Relaxed structures: Ti2ZnAl3

In Ti2ZnAl3, a fraction x of the Al atoms was replaced by Ga. Every composition used one cell of 12 atoms with 6 of these sites, and the atoms and the lattice relaxed.

Ti2ZnAl3 (P2/m), relaxed in r2SCAN:
{"group": "P2/m", "cell": {"a": 3.862, "b": 3.993, "c": 6.322, "beta": 107.76}, "sites": [["Al", "1a", 0, 0, 0], ["Al", "2n", 0.1705, 0.5, 0.341], ["Ti", "2m", 0.3401, 0, 0.6797], ["Zn", "1e", 0.5, 0.5, 0]]}

Ti2ZnAl3 (P2/m), relaxed in PBEsol:
{"group": "P2/m", "cell": {"a": 3.842, "b": 3.97, "c": 6.307, "beta": 107.72}, "sites": [["Al", "1a", 0, 0, 0], ["Al", "2n", 0.1703, 0.5, 0.3408], ["Ti", "2m", 0.34, 0, 0.6796], ["Zn", "1e", 0.5, 0.5, 0]]}

Ti2ZnAl3 (P2/m), relaxed in HSE06:
{"group": "P2/m", "cell": {"a": 3.857, "b": 4.019, "c": 6.318, "beta": 107.73}, "sites": [["Al", "1a", 0, 0, 0], ["Al", "2n", 0.1715, 0.5, 0.3429], ["Ti", "2m", 0.3392, 0, 0.6777], ["Zn", "1e", 0.5, 0.5, 0]]}

Ti2ZnAl3 (P2/m), relaxed in HSE12s:
{"group": "P2/m", "cell": {"a": 3.854, "b": 4.03, "c": 6.308, "beta": 107.74}, "sites": [["Al", "1a", 0, 0, 0], ["Al", "2n", 0.1717, 0.5, 0.3432], ["Ti", "2m", 0.3389, 0, 0.6772], ["Zn", "1e", 0.5, 0.5, 0]]}

Ti2ZnAl2Ga (P2/m), relaxed in r2SCAN:
{"group": "P2/m", "cell": {"a": 3.833, "b": 4.012, "c": 6.304, "beta": 107.66}, "sites": [["Al", "2n", 0.1718, 0.5, 0.3434], ["Ga", "1a", 0, 0, 0], ["Ti", "2m", 0.3418, 0, 0.6832], ["Zn", "1e", 0.5, 0.5, 0]]}

Ti2ZnAl2Ga (P2/m), relaxed in PBEsol:
{"group": "P2/m", "cell": {"a": 3.813, "b": 3.989, "c": 6.279, "beta": 107.65}, "sites": [["Al", "2n", 0.1712, 0.5, 0.3423], ["Ga", "1a", 0, 0, 0], ["Ti", "2m", 0.3416, 0, 0.6829], ["Zn", "1e", 0.5, 0.5, 0]]}

Ti2ZnAl2Ga (P2/m), relaxed in HSE06:
{"group": "P2/m", "cell": {"a": 3.831, "b": 4.034, "c": 6.308, "beta": 107.65}, "sites": [["Al", "2n", 0.1726, 0.5, 0.345], ["Ga", "1a", 0, 0, 0], ["Ti", "2m", 0.3402, 0, 0.6802], ["Zn", "1e", 0.5, 0.5, 0]]}

Ti2ZnAl2Ga (P2/m), relaxed in HSE12s:
{"group": "P2/m", "cell": {"a": 3.827, "b": 4.044, "c": 6.3, "beta": 107.65}, "sites": [["Al", "2n", 0.1729, 0.5, 0.3455], ["Ga", "1a", 0, 0, 0], ["Ti", "2m", 0.3398, 0, 0.6795], ["Zn", "1e", 0.5, 0.5, 0]]}

Ti4Zn2Al3Ga3 (Cm), relaxed in PBEsol:
{"group": "Cm", "cell": {"a": 7.602, "b": 7.956, "c": 6.286, "beta": 107.56}, "sites": [["Al", "2a", 0.1649, 0.5, 0.6593], ["Al", "2a", 0.3349, 0.5, 0.3429], ["Al", "2a", 0.3364, 0, 0.3422], ["Ga", "2a", 0.1623, 0, 0.6498], ["Ga", "4b", 0.2503, 0.2506, 0.0011], ["Ti", "4b", 0.0792, 0.2502, 0.3173], ["Ti", "4b", 0.421, 0.2499, 0.6838], ["Zn", "2a", 0.0013, 0, 0.0011], ["Zn", "2a", 0.4991, 0, 0.0003]]}

Ti4Zn2Al3Ga3 (Cm), relaxed in HSE06:
{"group": "Cm", "cell": {"a": 7.638, "b": 8.056, "c": 6.313, "beta": 107.56}, "sites": [["Al", "2a", 0.1641, 0.5, 0.6564], ["Al", "2a", 0.3356, 0.5, 0.3452], ["Al", "2a", 0.337, 0, 0.3446], ["Ga", "2a", 0.1621, 0, 0.6493], ["Ga", "4b", 0.2503, 0.251, 0.001], ["Ti", "4b", 0.0798, 0.2503, 0.3196], ["Ti", "4b", 0.4203, 0.2499, 0.681], ["Zn", "2a", 0.0013, 0, 0.001], ["Zn", "2a", 0.499, 0, 0.0002]]}

Ti4Zn2Al3Ga3 (Cm), relaxed in HSE12s:
{"group": "Cm", "cell": {"a": 7.633, "b": 8.077, "c": 6.305, "beta": 107.57}, "sites": [["Al", "2a", 0.1639, 0.5, 0.6559], ["Al", "2a", 0.3358, 0.5, 0.3457], ["Al", "2a", 0.337, 0, 0.3451], ["Ga", "2a", 0.1622, 0, 0.6494], ["Ga", "4b", 0.2502, 0.2512, 0.0009], ["Ti", "4b", 0.08, 0.2505, 0.3202], ["Ti", "4b", 0.4201, 0.25, 0.6803], ["Zn", "2a", 0.0014, 0, 0.001], ["Zn", "2a", 0.4988, 0, 0.9999]]}

Ti4Zn2AlGa5 (Cm), relaxed in PBEsol:
{"group": "Cm", "cell": {"a": 7.56, "b": 7.904, "c": 6.299, "beta": 107.42}, "sites": [["Al", "2a", 0.3353, 0.5, 0.3417], ["Ga", "2a", 0.1615, 0, 0.6532], ["Ga", "2a", 0.165, 0.5, 0.6528], ["Ga", "2a", 0.3369, 0, 0.347], ["Ga", "4b", 0.2502, 0.251, 0.001], ["Ti", "4b", 0.0792, 0.25, 0.3167], ["Ti", "4b", 0.4211, 0.2492, 0.6842], ["Zn", "2a", 0.0011, 0, 0.001], ["Zn", "2a", 0.4993, 0, 0.0005]]}

Ti4Zn2AlGa5 (Cm), relaxed in HSE06:
{"group": "Cm", "cell": {"a": 7.599, "b": 8.025, "c": 6.325, "beta": 107.44}, "sites": [["Al", "2a", 0.3359, 0.5, 0.3438], ["Ga", "2a", 0.1616, 0, 0.6526], ["Ga", "2a", 0.1645, 0.5, 0.6521], ["Ga", "2a", 0.337, 0, 0.3475], ["Ga", "4b", 0.2502, 0.2514, 0.0008], ["Ti", "4b", 0.0796, 0.25, 0.319], ["Ti", "4b", 0.4205, 0.2497, 0.6815], ["Zn", "2a", 0.0012, 0, 0.0011], ["Zn", "2a", 0.4991, 0, 0.0002]]}

Ti4Zn2AlGa5 (Cm), relaxed in HSE12s:
{"group": "Cm", "cell": {"a": 7.593, "b": 8.051, "c": 6.318, "beta": 107.44}, "sites": [["Al", "2a", 0.3361, 0.5, 0.3443], ["Ga", "2a", 0.1617, 0, 0.6525], ["Ga", "2a", 0.1643, 0.5, 0.6521], ["Ga", "2a", 0.337, 0, 0.3475], ["Ga", "4b", 0.2502, 0.2516, 0.0008], ["Ti", "4b", 0.0798, 0.25, 0.3195], ["Ti", "4b", 0.4203, 0.2497, 0.6808], ["Zn", "2a", 0.0013, 0, 0.0011], ["Zn", "2a", 0.4989, 0, 0.0001]]}

Ti2ZnGa3 (P2/m), relaxed in r2SCAN:
{"group": "P2/m", "cell": {"a": 3.792, "b": 3.97, "c": 6.336, "beta": 107.37}, "sites": [["Ga", "1a", 0, 0, 0], ["Ga", "2n", 0.1732, 0.5, 0.3462], ["Ti", "2m", 0.3421, 0, 0.6841], ["Zn", "1e", 0.5, 0.5, 0]]}

Ti2ZnGa3 (P2/m), relaxed in PBEsol:
{"group": "P2/m", "cell": {"a": 3.771, "b": 3.938, "c": 6.307, "beta": 107.36}, "sites": [["Ga", "1a", 0, 0, 0], ["Ga", "2n", 0.1729, 0.5, 0.3456], ["Ti", "2m", 0.3418, 0, 0.6837], ["Zn", "1e", 0.5, 0.5, 0]]}

Ti2ZnGa3 (P2/m), relaxed in HSE06:
{"group": "P2/m", "cell": {"a": 3.792, "b": 4.004, "c": 6.331, "beta": 107.39}, "sites": [["Ga", "1a", 0, 0, 0], ["Ga", "2n", 0.1732, 0.5, 0.3463], ["Ti", "2m", 0.3409, 0, 0.6814], ["Zn", "1e", 0.5, 0.5, 0]]}

Ti2ZnGa3 (P2/m), relaxed in HSE12s:
{"group": "P2/m", "cell": {"a": 3.789, "b": 4.018, "c": 6.324, "beta": 107.4}, "sites": [["Ga", "1a", 0, 0, 0], ["Ga", "2n", 0.1733, 0.5, 0.3464], ["Ti", "2m", 0.3406, 0, 0.6808], ["Zn", "1e", 0.5, 0.5, 0]]}
